Relaxed structures: C2/c Bi2Se3O10(11-1) on Fm-3m SnTe(100)

2 cells of Bi2Se3O10(11-1) on 8 of SnTe(100), with [1-10] along [011]; the film is strained by +4.5% and −3.6% in the plane and +0.7% along its normal. The learned potential PET-MAD placed the film on the substrate, for up to three pairs of terminations. DFT then relaxed up to 6 Å on each side of the interface, with the rest of the substrate held and the rest of the film rigid, and the same atoms of each slab alone.

The interface (32 Bi, 160 O, 48 Se, 56 Sn and 56 Te atoms), relaxed in r2SCAN+rVV10:
352
Lattice="-8.9622 0 0 -4.4811 -17.9243 0 0 0 57.6" pbc="T T F"
Te -11.213 -15.692 6.734
Te -6.732 -15.692 6.734
Te -11.213 -11.211 6.734
Te -6.732 -11.211 6.734
Te -6.732 -6.73 6.734
Te -2.251 -6.73 6.734
Te -6.732 -2.249 6.734
Te -2.251 -2.249 6.734
Sn -8.962 -17.905 6.838
Sn -4.481 -17.905 6.838
Sn -8.962 -13.424 6.838
Sn -4.481 -13.424 6.838
Sn -8.962 -8.942 6.838
Sn -4.481 -8.942 6.838
Sn -8.962 -4.461 6.838
Sn -4.481 -4.461 6.838
Sn -11.211 -15.68 9.756
Sn -6.73 -15.68 9.756
Te -8.978 -13.452 9.822
Te -4.497 -13.452 9.822
Sn -11.211 -11.199 9.756
Sn -6.73 -11.199 9.756
Te -8.978 -8.971 9.822
Te -4.497 -8.971 9.822
Sn -6.73 -6.718 9.756
Sn -2.249 -6.718 9.756
Te -8.978 -4.49 9.822
Te -4.497 -4.49 9.822
Sn -6.73 -2.237 9.756
Sn -2.249 -2.237 9.756
Te -4.497 -0.009 9.822
Te -0.016 -0.009 9.822
Te -11.203 -15.684 13.056
Te -6.722 -15.684 13.056
Sn -8.962 -13.443 13.056
Sn -4.481 -13.443 13.056
Te -11.203 -11.203 13.056
Te -6.722 -11.203 13.056
Sn -8.962 -8.962 13.056
Sn -4.481 -8.962 13.056
Te -6.722 -6.722 13.056
Te -2.24 -6.722 13.056
Sn -8.962 -4.481 13.056
Sn -4.481 -4.481 13.056
Te -6.722 -2.24 13.056
Te -2.24 -2.24 13.056
Sn -4.481 0 13.056
Sn 0 0 13.056
Sn -11.203 -15.684 16.224
Sn -6.722 -15.684 16.224
Te -8.962 -13.443 16.224
Te -4.481 -13.443 16.224
Sn -11.203 -11.203 16.224
Sn -6.722 -11.203 16.224
Te -8.962 -8.962 16.224
Te -4.481 -8.962 16.224
Sn -6.722 -6.722 16.224
Sn -2.24 -6.722 16.224
Te -8.962 -4.481 16.224
Te -4.481 -4.481 16.224
Sn -6.722 -2.24 16.224
Sn -2.24 -2.24 16.224
Te -4.481 0 16.224
Te 0 0 16.224
Te -11.203 -15.684 19.393
Te -6.722 -15.684 19.393
Sn -8.962 -13.443 19.393
Sn -4.481 -13.443 19.393
Te -11.203 -11.203 19.393
Te -6.722 -11.203 19.393
Sn -8.962 -8.962 19.393
Sn -4.481 -8.962 19.393
Te -6.722 -6.722 19.393
Te -2.24 -6.722 19.393
Sn -8.962 -4.481 19.393
Sn -4.481 -4.481 19.393
Te -6.722 -2.24 19.393
Te -2.24 -2.24 19.393
Sn -4.481 0 19.393
Sn 0 0 19.393
Te -4.513 -8.991 22.445
Te -8.987 -13.452 22.502
Sn -6.745 -11.217 22.489
Te -0.01 -0.024 22.457
Te -4.482 -4.498 22.566
Sn -6.716 -2.251 22.618
Sn -2.189 -2.26 22.637
Sn -11.211 -15.738 22.654
Sn -6.715 -15.685 22.691
Te -4.515 -13.483 22.651
Sn -11.21 -11.161 22.651
Te -8.971 -8.997 22.68
Sn -6.657 -6.709 22.707
Sn -2.295 -6.73 22.71
Te -8.992 -4.53 22.703
Te -4.502 -0.045 22.657
Sn -8.812 -17.916 25.636
Sn -9.086 -13.49 25.554
Sn -4.409 -13.505 25.623
Sn -4.476 -8.968 25.646
Sn -13.413 -17.893 25.655
Te -11.222 -15.77 25.729
Te -11.312 -11.214 25.692
Sn -8.956 -8.841 25.698
Te -6.755 -6.718 25.729
Sn -8.784 -4.494 25.721
Te -6.726 -2.343 25.674
Te -2.184 -2.228 25.673
Te -6.77 -15.718 25.76
Te -2.297 -6.814 25.794
Sn -4.327 -4.354 25.786
Te -6.789 -11.408 26.03
O -4.737 -8.904 27.848
O -8.684 -0.315 27.847
O -9.492 -12.977 27.94
O -3.835 -3.669 28.009
Se -7.281 -0.757 28.629
Bi -7.328 -12.376 28.896
O -7.956 -7.658 28.985
Se -10.722 -12.953 29.102
Se -4.421 -9.948 29.098
Bi -9.61 -3.581 29.078
O -5.919 -16.738 29.196
O -11.176 -14.587 29.225
O -5.717 -13.966 29.25
O -4.608 -5.783 29.369
O -7.818 -4.91 29.428
O -5.923 -10.686 29.533
Se -4.481 -4.074 29.481
O -7.918 -2.083 29.525
O -10.102 -5.972 29.622
O -8.011 -15.045 29.794
O -11.788 -17.491 29.948
Se -6.392 -15.366 29.913
Se -8.491 -6.407 29.853
O -4.501 -0.312 30.044
O -10.732 -9.025 30.091
O -9.585 -12.752 30.408
O -4.562 -8.793 30.39
O -2.941 -3.947 30.403
Bi -10.23 -15.96 30.656
Bi -3.36 -6.912 30.762
O -9.502 -3.25 31.343
O -8.179 -6.704 31.448
Bi -4.73 -17.749 31.476
O -5.87 -15.512 31.491
O -7.269 -12.091 31.471
Bi -6.83 -8.905 31.537
Se -10.665 -9.652 31.599
Se -4.117 -0.778 31.559
O -2.492 -0.993 31.782
O -11.441 -11.08 31.862
O -9.1 -9.948 32.043
O -12.056 -16.329 32.148
O -5.296 -7.322 32.144
Se -7.919 -3.066 32.11
O -4.771 -2.21 32.05
O -11.234 -14.01 32.176
Se -5.702 -12.034 32.165
O -4.524 -5.001 32.235
O -9.16 -17.471 32.531
O -7.917 -1.425 32.524
Bi -9.463 -12.528 32.593
O -2.373 -8.481 32.58
Bi -2.766 -3.559 32.599
O -5.616 -10.395 32.669
O -8.697 -14.678 32.798
O -1.982 -5.705 32.797
Se -12.31 -14.905 33.159
Se -5.603 -5.945 33.176
O -6.003 -12.857 33.616
O -8.319 -3.847 33.568
O -5.108 -17.309 33.665
O -7.287 -8.348 33.671
Se -7.75 -15.137 34.13
Se -9.99 -6.175 34.13
O -11.394 -15.458 34.459
O -4.672 -6.495 34.459
Bi -10.517 -17.526 34.579
O -7.814 -10.805 34.634
Bi -3.796 -8.563 34.579
O -1.092 -1.842 34.634
O -10.863 -12.673 34.699
O -4.142 -3.71 34.699
O -8.765 -16.183 35.012
O -2.043 -7.221 35.012
O -4.194 -11.281 35.093
Se -7.706 -9.174 35.098
O -6.434 -2.319 35.093
Se -0.984 -0.212 35.098
O -8.062 -13.767 35.177
O -10.873 -10.036 35.239
O -1.34 -4.805 35.177
O -4.152 -1.074 35.239
O -5.113 -14.377 35.539
O -7.354 -5.415 35.539
Se -11.594 -11.476 35.564
Se -4.872 -2.514 35.564
Bi -6.458 -12.253 35.691
Bi -8.699 -3.291 35.691
O -6.129 -9.152 35.861
O -8.37 -0.19 35.861
O -10.427 -17.149 36.827
O -3.706 -8.187 36.827
Bi -10.104 -14.052 37.002
Bi -3.382 -5.09 37.002
Se -4.967 -14.83 37.118
O -11.44 -11.929 37.143
Se -7.208 -5.867 37.118
O -4.718 -2.966 37.143
O -5.686 -16.271 37.442
O -7.926 -7.309 37.442
O -8.499 -12.538 37.51
O -1.777 -3.576 37.51
Se -8.853 -17.128 37.594
O -12.368 -15.018 37.595
Se -2.132 -8.166 37.594
O -5.647 -6.056 37.595
O -7.799 -10.119 37.677
O -1.077 -1.157 37.677
O -5.704 -13.634 37.982
O -7.945 -4.672 37.982
Bi -12.761 -17.742 38.108
O -8.744 -15.498 38.057
Bi -6.039 -8.779 38.108
O -2.022 -6.536 38.057
O -5.162 -10.846 38.225
O -7.402 -1.884 38.225
Se -8.811 -11.168 38.559
Se -2.089 -2.206 38.559
O -9.316 -17.887 39.036
O -2.594 -8.925 39.036
O -10.459 -13.514 39.118
O -3.737 -4.552 39.118
Se -4.246 -11.274 39.592
Se -6.486 -2.312 39.592
O -7.89 -11.595 39.921
O -1.168 -2.632 39.921
Bi -7.013 -13.662 40.042
Bi -9.254 -4.7 40.042
O -11.032 -15.904 40.096
O -4.31 -6.942 40.096
O -5.119 -17.772 40.161
O -7.359 -8.809 40.161
O -5.261 -12.32 40.475
O -7.501 -3.358 40.475
O -7.411 -16.381 40.555
Se -10.923 -14.273 40.56
O -4.558 -9.904 40.639
O -9.652 -7.418 40.555
Se -4.202 -5.311 40.56
O -6.798 -0.942 40.639
O -5.129 -15.135 40.701
O -7.369 -6.173 40.701
Se -5.849 -16.575 41.026
O -10.571 -10.514 41.001
Se -8.089 -7.613 41.026
O -3.85 -1.552 41.001
Bi -9.676 -17.352 41.153
Bi -2.954 -8.39 41.153
O -9.347 -14.251 41.323
O -2.625 -5.289 41.323
O -6.923 -13.286 42.289
O -9.164 -4.324 42.289
Bi -6.6 -10.189 42.465
Bi -8.841 -1.227 42.465
O -5.695 -17.028 42.605
Se -10.425 -10.966 42.58
O -7.936 -8.066 42.605
Se -3.704 -2.004 42.58
O -11.144 -12.408 42.904
O -4.422 -3.446 42.904
O -11.717 -17.637 42.972
O -4.995 -8.675 42.972
O -11.017 -15.218 43.139
Se -5.349 -13.265 43.056
O -8.864 -11.155 43.057
O -4.295 -6.256 43.139
Se -7.59 -4.303 43.056
O -2.143 -2.193 43.057
O -11.162 -9.771 43.444
O -4.441 -0.809 43.444
O -5.24 -11.636 43.52
O -7.48 -2.673 43.52
Bi -9.256 -13.879 43.57
Bi -2.535 -4.916 43.57
O -8.379 -15.945 43.687
O -10.62 -6.983 43.687
Se -12.028 -16.267 44.022
Se -5.307 -7.305 44.022
O -5.751 -14.062 44.487
O -7.991 -5.1 44.487
O -7.039 -9.618 44.58
O -0.317 -0.656 44.58
Se -7.469 -16.481 44.997
Se -9.71 -7.519 44.997
O -11.061 -16.739 45.336
O -4.339 -7.777 45.336
Bi -3.53 -9.914 45.474
Bi -5.771 -0.952 45.474
O -10.616 -13.948 45.621
O -3.894 -4.985 45.621
O -7.389 -12.03 45.656
O -9.63 -3.068 45.656
O -8.536 -17.441 45.943
O -10.776 -8.479 45.943
O -7.759 -15.091 46.036
Se -7.382 -10.385 46.043
O -10 -6.129 46.036
Se -0.66 -1.423 46.043
O -10.542 -11.3 46.155
O -3.821 -2.338 46.155
O -3.886 -12.508 46.305
O -6.127 -3.546 46.305
O -4.929 -15.87 46.614
Se -11.234 -12.738 46.588
O -7.169 -6.908 46.614
Se -4.512 -3.776 46.588
O -5.767 -10.16 46.729
O -8.007 -1.198 46.729
Bi -6.135 -13.602 46.761
Bi -8.375 -4.64 46.761
Bi -9.549 -15.451 47.527
Bi -2.828 -6.489 47.527
O -3.469 -9.715 47.72
O -5.71 -0.753 47.72
O -10.938 -13.248 48.113
O -4.216 -4.286 48.113
Se -4.56 -16.106 48.208
O -8.093 -13.936 48.218
Se -6.801 -7.144 48.208
O -1.372 -4.974 48.218
O -11.89 -16.471 48.418
O -5.169 -7.508 48.418
O -6.719 -11.846 48.597
O -8.96 -2.884 48.597
O -5.206 -17.564 48.731
O -7.447 -8.602 48.731
Bi -5.481 -9.902 48.911
Bi -7.721 -0.94 48.911
O -8.648 -16.841 48.963
O -5.055 -14.778 48.996
Se -11.147 -9.563 48.993
O -10.888 -7.878 48.963
O -7.295 -5.816 48.996
Se -4.425 -0.601 48.993
Se -8.161 -12.541 49.375
Se -1.44 -3.579 49.375
O -3.248 -9.822 50.227
O -5.489 -0.86 50.227
O -7.683 -13.115 50.797
O -9.924 -4.152 50.797

The strained slab of C2/c Bi2Se3O10(11-1) alone (32 Bi, 160 O and 48 Se atoms), relaxed in r2SCAN+rVV10:
240
Lattice="-8.9622 0 0 -4.4811 -17.9243 0 0 0 38.4" pbc="T T F"
O -5.403 -9.445 7.499
O -7.659 -0.474 7.499
O -9.857 -12.756 8.052
O -3.138 -3.793 8.052
Se -4.934 -10.013 8.918
Se -7.176 -1.046 8.913
O -5.755 -16.676 9.289
O -11.203 -14.67 9.329
Se -10.923 -12.99 9.28
O -7.997 -7.713 9.289
O -4.484 -5.707 9.331
Se -4.203 -4.027 9.281
Bi -7.628 -12.635 9.363
Bi -9.869 -3.672 9.363
O -5.621 -13.889 9.535
O -7.863 -4.925 9.534
O -6.389 -10.666 9.705
O -8.622 -1.708 9.708
O -7.89 -14.991 9.845
O -10.131 -6.026 9.846
O -11.716 -17.554 10.062
Se -6.254 -15.347 10.066
O -4.996 -8.592 10.063
Se -8.495 -6.383 10.066
O -11.107 -9.263 10.164
O -4.383 -0.3 10.164
O -9.632 -12.845 10.555
O -2.911 -3.883 10.557
Bi -10.263 -16.051 10.747
Bi -3.543 -7.089 10.746
Bi -4.695 -17.897 11.499
O -7.337 -12.368 11.55
Bi -6.937 -8.934 11.498
O -9.578 -3.404 11.55
O -5.899 -15.567 11.662
Se -10.81 -9.786 11.683
O -8.139 -6.603 11.662
Se -4.088 -0.824 11.683
O -9.199 -10.028 11.956
O -2.477 -1.066 11.957
O -11.513 -11.22 12.1
O -4.791 -2.257 12.099
O -12.026 -16.405 12.246
Se -5.719 -12.145 12.227
O -5.305 -7.443 12.246
Se -7.959 -3.182 12.227
O -11.3 -14.034 12.322
O -4.578 -5.071 12.322
O -5.706 -10.498 12.616
O -7.946 -1.536 12.618
O -9.177 -17.543 12.659
O -2.456 -8.58 12.659
Bi -9.566 -12.623 12.783
Bi -2.844 -3.661 12.784
O -8.754 -14.751 12.935
O -2.033 -5.789 12.935
Se -12.347 -15.013 13.268
Se -5.625 -6.051 13.268
O -6.04 -12.906 13.699
O -8.281 -3.944 13.699
O -5.101 -17.413 13.79
O -7.342 -8.451 13.79
Se -7.784 -15.211 14.25
Se -10.024 -6.249 14.25
O -11.428 -15.532 14.58
O -4.706 -6.57 14.58
Bi -10.551 -17.6 14.7
Bi -3.829 -8.637 14.7
O -10.897 -12.747 14.819
O -7.848 -10.879 14.755
O -4.176 -3.784 14.819
O -1.126 -1.917 14.755
O -8.799 -16.257 15.133
O -2.077 -7.295 15.133
O -4.228 -11.355 15.214
Se -7.74 -9.248 15.218
O -6.468 -2.393 15.214
Se -1.018 -0.286 15.218
O -8.096 -13.841 15.297
O -1.374 -4.879 15.297
O -10.907 -10.11 15.36
O -4.186 -1.148 15.36
O -5.147 -14.451 15.659
Se -11.627 -11.55 15.684
O -7.388 -5.489 15.659
Se -4.906 -2.588 15.684
Bi -6.492 -12.327 15.811
Bi -8.732 -3.365 15.811
O -6.163 -9.226 15.982
O -8.403 -0.264 15.982
O -10.461 -17.223 16.947
O -3.74 -8.261 16.947
Bi -10.138 -14.127 17.123
Bi -3.416 -5.164 17.123
Se -5.001 -14.904 17.239
Se -7.242 -5.941 17.239
O -11.474 -12.003 17.263
O -4.752 -3.041 17.263
O -5.72 -16.345 17.562
O -8.533 -12.612 17.63
O -7.96 -7.383 17.562
O -1.811 -3.65 17.63
Se -8.887 -17.203 17.714
O -12.402 -15.092 17.716
Se -2.166 -8.24 17.714
O -5.681 -6.13 17.716
O -7.833 -10.193 17.798
O -1.111 -1.231 17.798
O -5.738 -13.709 18.102
O -7.979 -4.746 18.102
Bi -12.794 -17.816 18.229
O -8.778 -15.573 18.178
Bi -6.073 -8.854 18.229
O -2.056 -6.61 18.178
O -5.195 -10.92 18.346
O -7.436 -1.958 18.346
Se -8.845 -11.242 18.68
Se -2.123 -2.28 18.68
O -10.493 -13.588 19.238
O -2.628 -8.999 19.156
O -3.771 -4.626 19.238
O -4.869 -0.037 19.156
Se -4.28 -11.348 19.712
Se -6.52 -2.386 19.712
O -7.923 -11.669 20.042
O -1.202 -2.707 20.042
O -11.066 -15.978 20.217
Bi -7.047 -13.737 20.162
O -4.344 -7.016 20.217
Bi -9.288 -4.774 20.162
O -5.153 -17.846 20.281
O -7.393 -8.884 20.281
O -5.294 -12.394 20.595
O -7.535 -3.432 20.595
O -7.445 -16.455 20.676
Se -10.957 -14.348 20.68
O -9.686 -7.492 20.676
Se -4.236 -5.385 20.68
O -5.163 -15.209 20.822
O -4.592 -9.978 20.759
O -7.403 -6.247 20.822
O -6.832 -1.016 20.759
Se -5.883 -16.649 21.147
O -10.605 -10.588 21.122
Se -8.123 -7.687 21.147
O -3.884 -1.626 21.122
Bi -9.71 -17.426 21.273
Bi -2.988 -8.464 21.273
O -9.38 -14.325 21.444
O -2.659 -5.363 21.444
O -6.957 -13.36 22.409
O -9.198 -4.398 22.409
Bi -6.634 -10.264 22.585
Bi -8.874 -1.301 22.585
O -5.729 -17.102 22.725
Se -10.459 -11.041 22.701
O -7.97 -8.14 22.725
Se -3.738 -2.079 22.701
O -11.178 -12.482 23.024
O -4.456 -3.52 23.024
O -11.751 -17.711 23.092
O -5.029 -8.749 23.092
Se -5.383 -13.339 23.176
O -8.898 -11.229 23.178
Se -7.624 -4.377 23.176
O -2.177 -2.267 23.178
O -11.05 -15.292 23.26
O -4.329 -6.33 23.26
O -5.274 -11.71 23.64
O -11.196 -9.846 23.564
O -7.514 -2.747 23.64
O -4.475 -0.883 23.564
Bi -9.29 -13.953 23.691
Bi -2.569 -4.99 23.691
O -8.413 -16.019 23.808
O -10.653 -7.057 23.808
Se -12.062 -16.341 24.142
Se -5.34 -7.379 24.142
O -5.785 -14.136 24.607
O -8.025 -5.174 24.607
O -7.073 -9.692 24.7
O -0.351 -0.73 24.7
Se -7.503 -16.555 25.118
Se -9.743 -7.593 25.118
O -11.095 -16.813 25.457
O -4.373 -7.851 25.457
Bi -3.564 -9.988 25.595
Bi -5.804 -1.026 25.595
O -10.65 -14.022 25.741
O -3.928 -5.06 25.741
O -7.423 -12.104 25.776
O -9.664 -3.142 25.776
O -8.57 -17.515 26.064
O -10.81 -8.553 26.064
O -7.793 -15.165 26.156
Se -7.416 -10.459 26.164
O -10.034 -6.203 26.156
Se -0.694 -1.497 26.164
O -10.576 -11.375 26.276
O -3.855 -2.413 26.276
O -3.92 -12.582 26.426
O -6.161 -3.62 26.426
O -4.963 -15.944 26.735
Se -11.268 -12.812 26.709
O -7.203 -6.982 26.735
Se -4.546 -3.85 26.709
O -5.8 -10.235 26.85
O -8.041 -1.272 26.85
Bi -6.169 -13.676 26.881
Bi -8.409 -4.714 26.881
Bi -9.583 -15.525 27.647
Bi -2.861 -6.563 27.647
O -3.503 -9.789 27.841
O -5.744 -0.827 27.841
O -10.972 -13.323 28.233
O -4.25 -4.36 28.233
Se -4.594 -16.18 28.329
O -8.127 -14.01 28.338
Se -6.835 -7.218 28.329
O -1.405 -5.048 28.338
O -11.924 -16.545 28.538
O -5.203 -7.582 28.538
O -6.753 -11.92 28.718
O -8.994 -2.958 28.718
O -5.24 -17.639 28.851
O -7.481 -8.676 28.851
Bi -5.515 -9.976 29.031
Bi -7.755 -1.014 29.031
O -8.682 -16.915 29.084
O -5.089 -14.852 29.116
Se -11.181 -9.637 29.114
O -10.922 -7.953 29.084
O -7.329 -5.89 29.116
Se -4.459 -0.675 29.114
Se -8.195 -12.615 29.495
Se -1.474 -3.653 29.495
O -3.282 -9.896 30.347
O -5.522 -0.934 30.347
O -7.717 -13.189 30.918
O -9.958 -4.227 30.918
